Relaxed surfaces of Ru7BeTi6 (R-3)

Miller indices refer to the conventional cell with roughly a = 11.3 Å, c = 5.2 Å. A slab's termination, or an adsorbate's site, needn't be the most stable one. Unless it was free, the lattice is the bulk crystal's, which may come from another functional.

A (11-20) slab (4 Be, 28 Ru and 24 Ti atoms), relaxed in r2SCAN:
56
Lattice="5.2459 0 0 -1.7486 13.1078 0 0 0 26.0516" pbc="T T F"
Ru 0.918 13.05 7.57
Be 3.487 13.071 7.756
Ti 1.791 10.831 8.214
Ti -0.038 4.207 8.275
Ru 2.707 4.161 8.336
Ru -0.867 10.815 8.281
Ti 3.494 1.817 8.895
Ru 0.817 1.878 8.947
Ti 0.001 8.406 8.911
Ru 2.581 8.477 9.056
Ti 3.439 6.134 9.715
Ru 0.819 6.085 9.758
Ti -0.039 12.654 9.776
Ru 2.615 12.63 9.859
Ti 1.835 3.737 10.632
Ru 4.409 3.749 10.6
Ru 0.87 10.297 10.599
Ti 3.546 10.266 10.641
Ru 2.631 1.422 11.394
Ti -0.043 1.453 11.439
Ru -0.849 7.957 11.395
Ti 1.709 7.992 11.428
Ti -0.039 5.569 12.212
Ru 2.634 5.63 12.196
Ti 1.71 12.108 12.245
Ru -0.868 12.165 12.239
Ru 0.88 3.292 13.027
Be 3.496 3.279 13.032
Be 0.001 9.829 13.02
Ru 2.617 9.816 13.025
Ru 4.366 0.942 13.812
Ti 1.788 0.999 13.807
Ti 3.536 7.539 13.84
Ru 0.864 7.478 13.855
Ti 1.789 5.116 14.624
Ti 3.54 11.654 14.612
Ru 4.346 5.151 14.657
Ru 0.866 11.686 14.658
Ti -0.049 2.842 15.411
Ti 1.662 9.371 15.42
Ru 2.627 2.811 15.453
Ru -0.912 9.359 15.451
Ru 0.882 0.478 16.192
Ti 3.536 0.454 16.275
Ti 0.058 6.974 16.337
Ru 2.679 7.023 16.294
Ru 0.917 4.631 16.996
Ti 3.496 4.702 17.141
Ru 2.681 11.23 17.104
Ti 0.003 11.29 17.157
Ru 0.79 8.946 17.716
Ti 1.707 2.277 17.837
Ru 4.364 2.292 17.771
Ti 3.535 8.901 17.777
Be 0.01 0.037 18.296
Ru 2.58 0.058 18.482

A (11-20) slab (2 Be, 14 Ru and 12 Ti atoms), relaxed in r2SCAN with the first 12 atoms held:
28
Lattice="5.2459 0 0 1.7486 6.5539 0 0 0 25.2435" pbc="T T F"
Ti 1.803 3.718 10.646
Ru 4.369 3.747 10.59
Ru 2.625 1.403 11.4
Ti 5.191 1.436 11.454
Ru 2.625 5.622 12.215
Ti 5.191 5.558 12.218
Ru 0.874 3.277 13.026
Be 3.497 3.277 13.026
Ru 4.369 0.932 13.836
Ti 1.803 0.995 13.834
Ti 1.803 5.118 14.598
Ru 4.369 5.151 14.651
Ru 4.416 6.493 7.561
Be 6.987 6.532 7.755
Ti 5.277 4.243 8.211
Ru 2.598 4.267 8.265
Ti 3.495 1.829 8.886
Ru 0.821 1.872 8.964
Ti 3.454 6.107 9.757
Ru 6.105 6.072 9.845
Ru 2.618 2.811 15.429
Ti 5.187 2.838 15.397
Ti 3.581 0.432 16.329
Ru 0.943 0.489 16.269
Ru 6.191 4.637 16.982
Ti 3.521 4.731 17.126
Ru 4.265 2.416 17.707
Ti 1.786 2.32 17.752

A (10-11) slab (6 Be, 42 Ru and 36 Ti atoms), relaxed in r2SCAN:
84
Lattice="6.7831 0 0 -1.3523 12.4318 0 0 0 28.5845" pbc="T T F"
Be -1.331 12.293 7.85
Ru 3.396 3.603 7.859
Ru -0.682 9.875 7.894
Ti 4.106 1.206 8.057
Ti 0.034 7.43 8.101
Ru 0.687 4.873 8.48
Ru 3.435 11.151 8.451
Ti 1.374 2.34 8.619
Ti 4.054 8.569 8.624
Ru 4.817 6.163 9.016
Ru 0.715 12.353 8.97
Ti 5.446 3.592 9.342
Ti 1.347 9.806 9.361
Ru 6.099 1.092 9.65
Ru 2.018 7.295 9.659
Ti 2.715 4.754 9.934
Ti 5.412 10.925 10.002
Ru 3.398 2.198 10.323
Ru -0.673 8.414 10.344
Ti 0.031 5.954 10.687
Ti 2.763 12.185 10.691
Ru 0.694 3.381 10.987
Ru 3.385 9.593 10.99
Ti 1.314 0.891 11.329
Ti 4.018 7.105 11.325
Ru 4.763 4.566 11.633
Ru 0.699 10.788 11.643
Be 5.422 2.073 12.005
Be 1.345 8.275 11.996
Ru 2.047 5.76 12.317
Ru 4.756 11.981 12.322
Ti 2.78 3.228 12.61
Ti 5.495 9.433 12.636
Ru 3.39 0.731 12.97
Ru -0.678 6.942 12.971
Ti -0.01 4.366 13.265
Ti 2.704 10.582 13.278
Ru 0.686 1.913 13.627
Ru 3.397 8.128 13.628
Ti 4.091 5.594 14.032
Ti 0.024 11.807 14.032
Ru 4.755 3.101 14.289
Ru 0.687 9.314 14.296
Ti 5.418 0.609 14.552
Ti 1.351 6.821 14.553
Ru 2.045 4.287 14.957
Ru 4.756 10.502 14.957
Ti 2.738 1.834 15.306
Ti 5.452 8.05 15.32
Ru 6.119 5.474 15.613
Ru 2.051 11.685 15.614
Ti -0.053 2.982 15.949
Ti 2.662 9.188 15.975
Ru 0.686 0.435 16.263
Ru 3.395 6.656 16.267
Be 4.097 4.14 16.588
Be 0.019 10.342 16.58
Ru 4.743 1.627 16.942
Ru 0.678 7.85 16.952
Ti 1.424 5.31 17.26
Ti 4.127 11.524 17.255
Ru 2.056 2.822 17.594
Ru 4.748 9.034 17.597
Ti 2.678 0.23 17.893
Ti 5.41 6.461 17.897
Ru 6.115 4.001 18.24
Ru 2.044 10.217 18.261
Ti 0.03 1.491 18.582
Ti 2.727 7.661 18.651
Ru 3.424 5.121 18.925
Ru -0.657 11.323 18.934
Ti 4.094 2.609 19.224
Ti -0.004 8.824 19.243
Ru 4.726 0.062 19.615
Ru 0.625 6.252 19.569
Ti 1.388 3.846 19.961
Ti 4.068 10.076 19.965
Ru 2.006 1.265 20.133
Ru 4.755 7.542 20.105
Ti 5.408 4.985 20.484
Ti 1.335 11.209 20.528
Be -0.011 0.122 20.735
Ru 6.124 2.54 20.69
Ru 2.045 8.813 20.725

A (3-2-12) slab (5 Be, 35 Ru and 30 Ti atoms), relaxed in r2SCAN:
70
Lattice="7.4286 0 0 2.4697 12.2589 0 0 0 23.41" pbc="T T F"
Ti 2.419 1.741 7.394
Ti 7.428 5.279 7.39
Ti 9.83 12.186 7.421
Ru 4.894 0.86 7.527
Ru 7.423 2.6 7.505
Ti 4.903 3.554 7.519
Ru 2.461 4.374 7.524
Ru 4.988 6.157 7.523
Ti 2.558 6.929 7.515
Ru 7.512 7.895 7.519
Ti 5.008 8.833 7.453
Ru 2.447 9.584 7.523
Ru 4.959 11.432 7.516
Be 7.425 10.522 7.681
Ru 1.223 0.866 9.548
Ti 1.267 3.546 9.542
Ti 6.158 6.972 9.541
Ti 8.634 8.785 9.528
Ti 6.209 12.234 9.513
Ti 6.216 1.72 9.573
Ru 3.709 2.643 9.562
Ru 6.177 4.387 9.553
Be 3.724 5.268 9.591
Ru 1.248 6.126 9.569
Ru 3.73 7.883 9.562
Ru 6.181 9.626 9.582
Ti 3.687 10.527 9.591
Ru 8.673 11.386 9.584
Be 0 0 11.705
Ru 4.955 0.881 11.707
Ti 2.41 1.696 11.669
Ru 7.416 2.624 11.69
Ti 4.904 3.531 11.653
Ru 2.473 4.379 11.689
Ru 4.949 6.129 11.705
Ti 2.501 6.98 11.651
Ru 7.426 7.88 11.721
Ru 2.482 9.635 11.72
Ti 7.488 10.563 11.741
Ru 4.943 11.377 11.703
Ti 7.397 5.279 11.759
Ti 4.994 8.727 11.757
Ru 1.226 0.873 13.825
Ti 6.211 1.732 13.818
Ru 3.717 2.633 13.828
Ru 6.169 4.375 13.848
Ru 8.65 6.133 13.841
Be 6.174 6.991 13.819
Ru 6.19 9.616 13.848
Ti 3.683 10.539 13.837
Ti 3.689 0.025 13.897
Ti 1.265 3.473 13.882
Ti 3.74 5.287 13.869
Ru 3.722 7.872 13.857
Ti 8.631 8.713 13.868
Ru 8.675 11.393 13.862
Be 2.473 1.737 15.729
Ru 4.939 0.827 15.894
Ru 7.451 2.675 15.886
Ru 2.387 4.364 15.891
Ti 7.34 5.329 15.895
Ru 4.911 6.102 15.887
Ru 7.438 7.885 15.886
Ti 4.995 8.705 15.891
Ru 2.475 9.659 15.905
Ru 5.004 11.399 15.883
Ti 0.068 0.073 15.989
Ti 4.89 3.426 15.957
Ti 2.471 6.98 16.02
Ti 7.479 10.518 16.016

A (14-50) slab (5 Be, 35 Ru and 30 Ti atoms), relaxed in r2SCAN:
70
Lattice="5.2459 0 0 1.7486 17.3399 0 0 0 23.3961" pbc="T T F"
Ti 3.426 1.168 7.416
Ti 3.492 8.697 7.391
Ti 5.266 11.173 7.372
Ru 0.813 1.228 7.513
Ru 2.619 3.664 7.505
Ti 5.134 3.737 7.485
Ti 1.85 6.118 7.498
Ru 4.378 6.22 7.502
Ru 6.109 8.66 7.49
Ru 2.637 11.169 7.511
Ru 4.451 13.649 7.521
Ti 1.815 13.668 7.46
Ru 6.117 16.11 7.542
Be 3.493 16.115 7.672
Ti 1.778 2.518 9.539
Ru 0.873 4.945 9.544
Ru 2.642 7.421 9.546
Ti 5.215 7.381 9.52
Ru 4.381 9.911 9.54
Ti 5.204 14.905 9.527
Ti 1.782 17.333 9.51
Ru 2.612 0.005 9.581
Ru 4.351 2.479 9.555
Be 3.501 4.944 9.55
Ti 1.716 9.92 9.571
Ti 3.546 12.362 9.582
Ru 6.126 12.391 9.554
Ru 2.623 14.862 9.588
Ti 1.802 6.181 11.623
Ru 0.866 1.238 11.715
Ti 3.531 1.209 11.739
Ru 2.632 3.716 11.681
Ti 5.212 3.746 11.657
Ru 4.374 6.186 11.671
Ru 0.881 8.675 11.681
Ti 3.555 8.731 11.702
Ru 2.623 11.147 11.698
Be 5.246 11.147 11.698
Ti 1.691 13.563 11.694
Ru 4.365 13.619 11.715
Ru 6.118 16.108 11.725
Ti 3.444 16.113 11.774
Be 5.243 0.01 13.846
Ru 4.393 2.475 13.841
Ru 0.885 4.949 13.815
Ru 2.623 7.432 13.808
Ti 1.7 9.932 13.814
Ru 4.366 9.903 13.843
Ti 3.53 12.374 13.825
Ru 2.604 14.874 13.85
Ru 2.624 0.009 13.852
Ti 1.72 2.437 13.857
Ti 3.464 4.962 13.886
Ti 5.288 7.389 13.869
Ru 6.11 12.383 13.856
Ti 5.277 14.913 13.876
Be 1.753 6.179 15.724
Ti 3.609 1.217 15.911
Ru 0.878 1.29 15.891
Ru 2.685 3.726 15.884
Ru 4.375 6.184 15.855
Ti 3.431 8.626 15.936
Ru 6.041 8.645 15.875
Ru 2.609 11.125 15.885
Ru 4.383 13.634 15.906
Ru 6.114 16.074 15.894
Ti 3.396 16.176 15.899
Ti 5.317 3.786 15.98
Ti 5.226 11.122 16.024
Ti 1.754 13.597 16.005

A (10-10) slab (4 Be, 28 Ru and 24 Ti atoms), relaxed in r2SCAN:
56
Lattice="5.2459 0 0 0 11.3516 0 0 0 27.4033" pbc="T T F"
Ti 1.722 9.762 7.533
Ru 4.199 9.814 7.555
Ti 3.508 0.857 7.822
Ru 0.881 0.816 7.975
Ti 0.05 3.289 8.371
Ru 2.689 3.272 8.426
Ru 4.426 5.666 8.887
Be 1.746 5.684 9.029
Ti 3.492 8.018 9.171
Ru 0.899 8.094 9.238
Ru 2.588 10.547 9.749
Ti 5.157 10.553 9.776
Ti 1.792 1.598 10.211
Ru 4.366 1.633 10.185
Ti 3.446 4.114 10.626
Ru 0.874 4.051 10.679
Ti 0.037 6.471 11.075
Ru 2.611 6.485 11.146
Ru 4.353 8.904 11.576
Ti 1.787 8.954 11.6
Be 3.493 0.006 12.108
Ru 0.864 11.348 12.062
Ru 2.621 2.436 12.533
Ti 5.193 2.384 12.508
Ru 4.378 4.867 13.007
Ti 1.703 4.875 13.081
Ru 0.872 7.305 13.477
Ti 3.546 7.257 13.509
Ru 2.626 9.722 13.926
Ti 5.197 9.77 13.894
Ti 1.794 0.801 14.322
Ru 4.365 0.809 14.396
Ru 0.876 3.24 14.87
Ti 3.55 3.292 14.895
Be 0.004 5.67 15.295
Ru 2.634 5.679 15.341
Ti 1.711 8.073 15.803
Ru 4.39 8.124 15.828
Ru 0.886 10.543 16.257
Ti 3.461 10.557 16.329
Ru 2.624 1.625 16.724
Ti 0.051 1.562 16.778
Ru 4.377 4.042 17.218
Ti 1.705 4.078 17.192
Ti 3.586 6.475 17.627
Ru 0.91 6.481 17.654
Ru 2.598 8.933 18.166
Ti 0.006 9.01 18.232
Be 1.751 11.343 18.374
Ru 4.317 0.01 18.517
Ru 0.808 2.404 18.977
Ti 3.447 2.387 19.032
Ru 2.616 4.86 19.429
Ti 5.235 4.819 19.581
Ru 4.544 7.213 19.849
Ti 1.775 7.266 19.87

A (02-21) slab (6 Be, 42 Ru and 36 Ti atoms), relaxed in r2SCAN:
84
Lattice="7.4286 0 0 2.4893 14.6472 0 0 0 25.4606" pbc="T T F"
Ru 7.318 4.966 7.801
Ru 8.619 12.34 7.812
Be 9.779 14.56 7.817
Ti 6.279 2.71 7.945
Ti 7.479 10.075 7.975
Ru 4.99 0.405 8.24
Ru 6.067 7.703 8.259
Ti 6.177 12.774 8.423
Ti 4.91 5.394 8.459
Ru 3.828 3.141 8.71
Ru 5.063 10.495 8.698
Ti 2.433 0.852 8.812
Ti 3.688 8.179 8.82
Ru 3.771 13.243 9.124
Ru 2.541 5.905 9.2
Ti 1.333 3.636 9.412
Ti 2.576 10.966 9.406
Ru 7.459 1.315 9.646
Ru 8.671 8.646 9.629
Ti 7.452 6.325 9.852
Ti 8.666 13.621 9.922
Ru 6.193 3.974 10.202
Ru 7.422 11.305 10.193
Ti 4.903 1.73 10.427
Ti 6.13 9.042 10.425
Ru 4.95 6.682 10.701
Ru 6.18 14.026 10.678
Be 3.737 4.386 10.96
Be 4.988 11.698 10.963
Ru 2.473 2.092 11.176
Ru 3.704 9.411 11.167
Ti 2.518 7.053 11.422
Ti 3.765 14.38 11.427
Ru 1.25 4.797 11.702
Ru 2.492 12.123 11.702
Ti 7.408 2.488 12.018
Ti 8.64 9.793 11.991
Ru 6.195 0.214 12.234
Ru 7.436 7.532 12.218
Ti 6.152 5.223 12.432
Ti 7.386 12.537 12.445
Ru 4.954 2.939 12.736
Ru 6.189 10.257 12.724
Ti 3.756 0.66 13.016
Ti 4.991 7.973 13.029
Ru 3.707 5.664 13.242
Ru 4.948 12.982 13.227
Ti 3.735 10.708 13.443
Ti 2.503 3.404 13.47
Ru 1.223 1.073 13.759
Ru 2.465 8.399 13.758
Ti 1.196 6.143 14.038
Ti 2.438 13.463 14.033
Ru 7.438 3.786 14.294
Ru 8.67 11.104 14.285
Be 6.155 1.498 14.498
Be 7.405 8.811 14.501
Ru 6.193 6.515 14.76
Ru 7.452 13.818 14.782
Ti 5.012 4.154 15.035
Ti 6.24 11.466 15.034
Ru 3.721 1.891 15.267
Ru 4.95 9.223 15.258
Ti 4.966 14.223 15.538
Ti 3.691 6.871 15.609
Ru 2.472 4.55 15.832
Ru 3.684 11.882 15.814
Ti 2.382 9.56 16.049
Ti 1.138 2.23 16.054
Ru 8.602 7.291 16.26
Ru 9.861 14.6 16.336
Ti 7.455 5.018 16.641
Ti 8.71 12.345 16.649
Ru 6.08 2.702 16.763
Ru 7.315 10.055 16.75
Ti 4.966 0.422 17.037
Ti 6.233 7.802 17.001
Ru 5.076 5.494 17.202
Ru 6.153 12.792 17.22
Ti 3.664 3.122 17.485
Ti 4.863 10.486 17.516
Ru 2.524 0.857 17.649
Be 3.853 13.284 17.644
Ru 3.825 8.231 17.66

A (3-1-21) slab (8 Be, 56 Ru and 48 Ti atoms), relaxed in r2SCAN:
112
Lattice="9.5852 0 0 1.9292 13.4284 0 0 0 26.8285" pbc="T T F"
Be 0.139 0.13 7.828
Ru 1.934 1.861 7.795
Ru 2.943 8.623 7.753
Ti 3.875 3.59 8.024
Ti 4.795 10.272 7.982
Ru 5.844 5.44 8.142
Ru 6.787 12.155 8.138
Ti 6.739 0.414 8.249
Ti 7.664 7.114 8.28
Ru 8.62 2.121 8.547
Ti 0.899 3.994 8.62
Ru 9.578 8.916 8.58
Ti 1.889 10.732 8.609
Ru 2.877 5.674 8.914
Ru 3.827 12.417 8.864
Ti 3.813 0.72 9.049
Ti 4.78 7.44 9.047
Ru 5.719 2.566 9.303
Ru 6.669 9.281 9.291
Ti 7.552 4.38 9.48
Ti 8.51 11.074 9.464
Ru 9.541 6.149 9.7
Ru 10.517 12.852 9.714
Ti 1.918 7.939 9.883
Ti 0.978 1.269 9.951
Ru 2.905 3.049 10.202
Ru 3.855 9.761 10.18
Be 4.81 4.828 10.434
Be 5.794 11.539 10.439
Ru 6.715 6.591 10.6
Ru 7.684 13.299 10.599
Ti 7.698 1.666 10.881
Ti 8.672 8.389 10.871
Ru 9.598 3.456 11.025
Ru 10.573 10.159 11.021
Ti 1.989 5.219 11.238
Ti 2.959 11.933 11.241
Ru 2.889 0.286 11.47
Ru 3.85 6.999 11.462
Ti 5.742 8.834 11.648
Ti 4.784 2.12 11.658
Ru 6.716 3.846 11.893
Ru 7.68 10.557 11.885
Ti 8.641 5.563 12.124
Ti 9.605 12.262 12.131
Ru 9.574 0.696 12.341
Ru 10.543 7.409 12.33
Ti 1.837 2.487 12.594
Ti 2.798 9.192 12.572
Ru 3.833 4.259 12.768
Ru 4.794 10.968 12.757
Ti 5.733 6.024 12.922
Ti 6.698 12.738 12.916
Ru 6.705 1.098 13.204
Ru 7.672 7.809 13.197
Be 8.615 2.888 13.423
Be 9.59 9.59 13.406
Ru 0.949 4.669 13.632
Ru 1.916 11.38 13.625
Ti 2.888 6.453 13.907
Ti 3.852 13.168 13.913
Ru 3.827 1.51 14.072
Ru 4.787 8.219 14.061
Ti 6.783 9.991 14.235
Ti 5.822 3.286 14.256
Ru 7.662 5.069 14.499
Ru 8.632 11.782 14.487
Ti 8.601 0.215 14.697
Ti 9.565 6.914 14.705
Ru 0.941 1.921 14.943
Ru 1.904 8.632 14.936
Ti 2.879 3.644 15.181
Ti 3.836 10.358 15.17
Ru 4.771 5.479 15.366
Ru 5.731 12.192 15.358
Ti 5.662 0.545 15.587
Ti 6.632 7.259 15.591
Ru 7.633 2.318 15.808
Ru 8.608 9.022 15.804
Ti 10.508 10.811 15.947
Ti 9.534 4.089 15.957
Ru 1.906 5.887 16.228
Ru 2.865 12.607 16.23
Be 2.827 0.939 16.39
Be 3.811 7.65 16.395
Ru 4.765 2.717 16.648
Ru 5.715 9.429 16.627
Ti 6.702 4.539 16.945
Ti 7.643 11.208 16.878
Ru 8.665 6.329 17.129
Ru 9.618 13.055 17.114
Ti 10.654 8.098 17.349
Ti 9.696 1.404 17.365
Ru 1.951 3.197 17.538
Ru 2.901 9.911 17.526
Ti 3.841 5.038 17.782
Ti 4.808 11.758 17.78
Ru 5.743 6.804 17.914
Ru 4.794 0.061 17.964
Ti 6.731 1.746 18.219
Ru 8.628 3.562 18.249
Ti 7.722 8.484 18.208
Ru 9.586 10.357 18.282
Ti 0.957 5.364 18.548
Ti 1.881 12.063 18.58
Ru 1.834 0.323 18.691
Ru 2.776 7.038 18.687
Ti 3.825 2.206 18.847
Ti 4.745 8.888 18.804
Ru 6.686 10.617 19.033
Be 8.482 12.348 19.001
Ru 5.677 3.855 19.076

A (21-30) slab (9 Be, 63 Ru and 54 Ti atoms), relaxed in r2SCAN:
126
Lattice="5.2459 0 0 0 30.0336 0 0 0 24.722" pbc="T T F"
Ti 3.55 23.604 7.448
Ti 3.561 27.915 7.413
Ru 0.772 2.23 7.512
Ti 3.459 2.229 7.525
Ti 3.539 19.265 7.535
Ru 0.827 23.617 7.549
Ru 0.838 27.89 7.526
Ru 0.856 6.611 7.649
Ti 3.679 6.624 7.575
Ti 3.665 10.544 7.595
Ru 0.93 14.949 7.645
Ru 0.799 19.242 7.604
Ru 0.834 10.594 7.676
Be 3.519 14.943 7.841
Ti 0.101 0.091 8.538
Ru 2.688 0.06 8.543
Ru 2.695 25.756 8.55
Ti 0.093 4.311 8.579
Ru 2.684 4.374 8.599
Ti 5.243 12.865 8.626
Ti 0.012 17.043 8.604
Ru 2.688 21.436 8.605
Ti 0.059 21.457 8.559
Ti 0.001 25.752 8.601
Ru 2.576 8.586 8.729
Ru 2.688 12.793 8.656
Ru 2.696 17.111 8.656
Be 5.202 8.59 8.883
Ru 4.355 2.198 9.836
Ru 4.335 23.606 9.846
Ti 1.757 27.856 9.817
Ru 4.33 27.916 9.804
Be 1.709 2.198 9.854
Ti 1.683 6.501 9.93
Ru 4.352 6.485 9.939
Ti 1.689 10.679 9.928
Ti 1.791 14.98 9.888
Ti 1.659 19.271 9.933
Ru 4.33 19.282 9.895
Ti 1.766 23.653 9.871
Ru 4.357 10.676 9.969
Ru 4.388 14.967 9.971
Ru 0.864 0.021 11.016
Ti 3.443 0.074 10.992
Ru 0.86 4.322 11.108
Ti 3.439 4.281 11.059
Ru 0.869 17.141 11.141
Ti 3.52 21.404 11.107
Ru 0.852 21.456 11.086
Ru 0.851 25.761 11.057
Be 3.478 25.758 11.059
Ru 0.855 8.573 11.243
Ti 3.525 8.589 11.194
Ru 0.879 12.835 11.167
Ti 3.46 12.828 11.21
Ti 3.539 17.181 11.164
Ti 0.039 2.175 12.237
Ti 5.181 27.86 12.223
Ru 2.611 2.16 12.293
Ru 2.612 23.621 12.305
Ti 5.187 23.669 12.302
Ru 2.613 27.9 12.273
Ru 2.635 6.421 12.429
Ru 2.633 10.714 12.449
Ti 0.059 14.946 12.42
Ru 2.634 14.993 12.417
Be 0 19.307 12.361
Ru 2.623 19.307 12.361
Ti 5.207 6.406 12.485
Ti 0.065 10.754 12.499
Ru 4.391 0.008 13.479
Ti 1.786 25.787 13.512
Ti 1.721 30.026 13.528
Ru 4.386 4.259 13.614
Ti 1.726 17.21 13.615
Ru 4.394 17.159 13.636
Ti 1.707 21.434 13.558
Ru 4.377 21.474 13.581
Ru 4.367 25.779 13.555
Ti 1.807 4.3 13.663
Ti 1.803 8.508 13.73
Ru 4.382 8.56 13.706
Be 1.768 12.857 13.663
Ru 4.395 12.854 13.665
Ru 0.894 2.096 14.783
Ti 3.562 2.08 14.792
Ru 0.916 19.332 14.827
Ti 3.587 19.344 14.789
Ru 0.858 23.648 14.751
Ti 3.455 23.635 14.834
Ru 0.888 27.939 14.753
Ti 3.557 27.935 14.794
Ru 0.89 6.383 14.886
Be 3.537 6.384 14.868
Ru 0.916 10.698 14.918
Ti 3.488 10.758 14.905
Ru 0.911 15.008 14.876
Ti 3.48 14.962 14.851
Be 0.044 30.025 15.839
Ru 2.67 30.028 15.993
Ru 2.562 4.207 16.123
Ti 5.153 4.27 16.143
Ti 5.245 12.863 16.121
Ru 2.558 17.179 16.117
Ru 2.55 21.504 16.066
Ti 5.234 21.572 16.118
Ti 0.003 25.749 16.096
Ru 2.558 25.822 16.066
Ru 2.558 8.521 16.179
Ti 5.145 8.49 16.184
Ru 2.551 12.858 16.172
Ti 5.187 17.157 16.163
Be 1.727 23.671 16.881
Ru 4.412 28.021 17.046
Ti 1.567 1.957 17.147
Ru 4.39 1.97 17.073
Ru 4.447 19.373 17.118
Ru 4.316 23.666 17.077
Ti 1.581 28.071 17.127
Ti 1.787 6.352 17.197
Ru 4.474 6.351 17.21
Ru 4.407 10.725 17.196
Ru 4.419 14.997 17.173
Ti 1.707 19.349 17.187
Ti 1.685 10.7 17.309
Ti 1.696 15.01 17.274

A (07-72) slab (9 Be, 63 Ru and 54 Ti atoms), relaxed in r2SCAN:
126
Lattice="11.3516 0 0 0 13.8845 0 0 0 24.7124" pbc="T T F"
Ti 3.159 5.898 7.43
Ti 4.817 1.938 7.491
Ru 0.931 5.007 7.545
Ti 7.907 8.048 7.54
Ti 1.574 9.848 7.496
Ti 6.409 11.731 7.537
Ru 2.448 0.952 7.582
Ru 7.386 2.971 7.581
Ti 9.769 4.004 7.592
Ru 5.613 7.034 7.619
Ru 10.584 8.95 7.595
Ru 4.085 10.828 7.608
Ru 8.909 12.908 7.59
Be 0 0.004 7.803
Ti 7.231 5.285 8.531
Ru 6.414 0.282 8.597
Ti 8.95 1.272 8.564
Ru 11.311 2.306 8.635
Ti 2.35 3.292 8.631
Ru 4.808 4.257 8.585
Ru 9.643 6.271 8.601
Ti 0.753 7.173 8.622
Ru 3.223 8.25 8.613
Ti 10.517 11.304 8.576
Ru 1.578 12.196 8.604
Ti 4.035 13.182 8.627
Ru 8.072 10.243 8.66
Be 5.669 9.281 8.801
Ti 1.61 0.629 9.854
Ru 4.084 1.638 9.872
Ti 6.521 2.578 9.871
Ru 8.954 3.661 9.882
Be 0.029 4.645 9.925
Ru 2.441 5.605 9.879
Ti 4.866 6.657 9.854
Ru 7.295 7.647 9.878
Ti 9.803 8.635 9.914
Ru 0.842 9.591 9.884
Ti 3.312 10.544 9.86
Ru 5.699 11.557 9.897
Ti 8.076 12.612 9.909
Ru 10.548 13.548 9.931
Be 5.68 0.008 11.12
Ru 8.117 1.002 11.111
Ti 10.553 2.051 11.079
Ru 1.636 2.969 11.11
Ti 4.107 3.971 11.135
Ru 6.501 4.961 11.083
Ti 8.979 5.93 11.053
Ru 0.01 6.942 11.105
Ti 2.379 7.95 11.142
Ru 4.874 8.916 11.138
Ti 7.274 9.902 11.104
Ru 9.746 10.91 11.109
Ti 0.818 11.827 11.128
Ru 3.255 12.884 11.114
Ti 3.303 1.279 12.311
Ru 10.537 4.293 12.336
Ti 1.578 5.249 12.302
Ru 8.921 8.263 12.348
Ti 4.873 11.318 12.342
Ru 0.814 0.321 12.376
Ru 5.676 2.307 12.356
Ti 8.048 3.336 12.401
Ru 4.055 6.252 12.356
Ti 6.479 7.181 12.371
Be 0 9.249 12.356
Ru 2.43 10.236 12.364
Ru 7.296 12.247 12.357
Ti 9.773 13.25 12.411
Ti 7.245 0.643 13.578
Ru 9.715 1.646 13.602
Ti 0.798 2.563 13.633
Ru 3.235 3.612 13.602
Be 5.671 4.607 13.592
Ru 8.096 5.615 13.598
Ti 10.534 6.672 13.584
Ru 1.606 7.589 13.603
Ti 4.077 8.596 13.608
Ru 6.478 9.582 13.575
Ti 8.972 10.549 13.571
Ru 11.342 11.557 13.607
Ru 4.851 13.538 13.63
Ti 2.372 12.568 13.659
Ru 2.398 0.954 14.83
Ti 4.831 2.036 14.841
Ru 7.268 2.977 14.84
Ru 0.804 4.951 14.782
Ti 3.275 5.887 14.803
Ru 5.652 6.942 14.815
Ru 10.51 8.908 14.829
Ti 1.549 9.864 14.798
Ru 4.057 10.851 14.834
Ru 8.911 12.894 14.834
Be 11.323 13.854 14.788
Ti 9.742 3.985 14.858
Ti 8.04 7.954 14.853
Ti 6.486 11.842 14.858
Be 5.683 9.218 15.911
Ru 6.544 0.357 16.128
Ti 9.002 1.322 16.082
Ru 0.041 2.308 16.077
Ti 2.402 3.342 16.149
Ru 4.937 4.333 16.115
Ti 7.316 5.316 16.086
Ru 9.773 6.303 16.108
Ti 0.834 7.194 16.137
Ru 3.279 8.256 16.053
Ru 8.128 10.248 16.099
Ti 10.598 11.325 16.091
Ru 1.709 12.227 16.111
Ti 4.121 13.214 16.181
Be 0 4.61 16.909
Ti 1.582 0.611 17.12
Ru 3.966 1.643 17.132
Ru 8.904 3.662 17.131
Ru 2.443 5.59 17.122
Ru 7.266 7.671 17.105
Ru 0.767 9.549 17.118
Ru 5.739 11.465 17.093
Ti 6.535 2.676 17.221
Ti 4.942 6.768 17.176
Ti 9.778 8.651 17.216
Ti 3.445 10.451 17.173
Ru 10.421 13.492 17.167
Ti 8.192 12.601 17.282
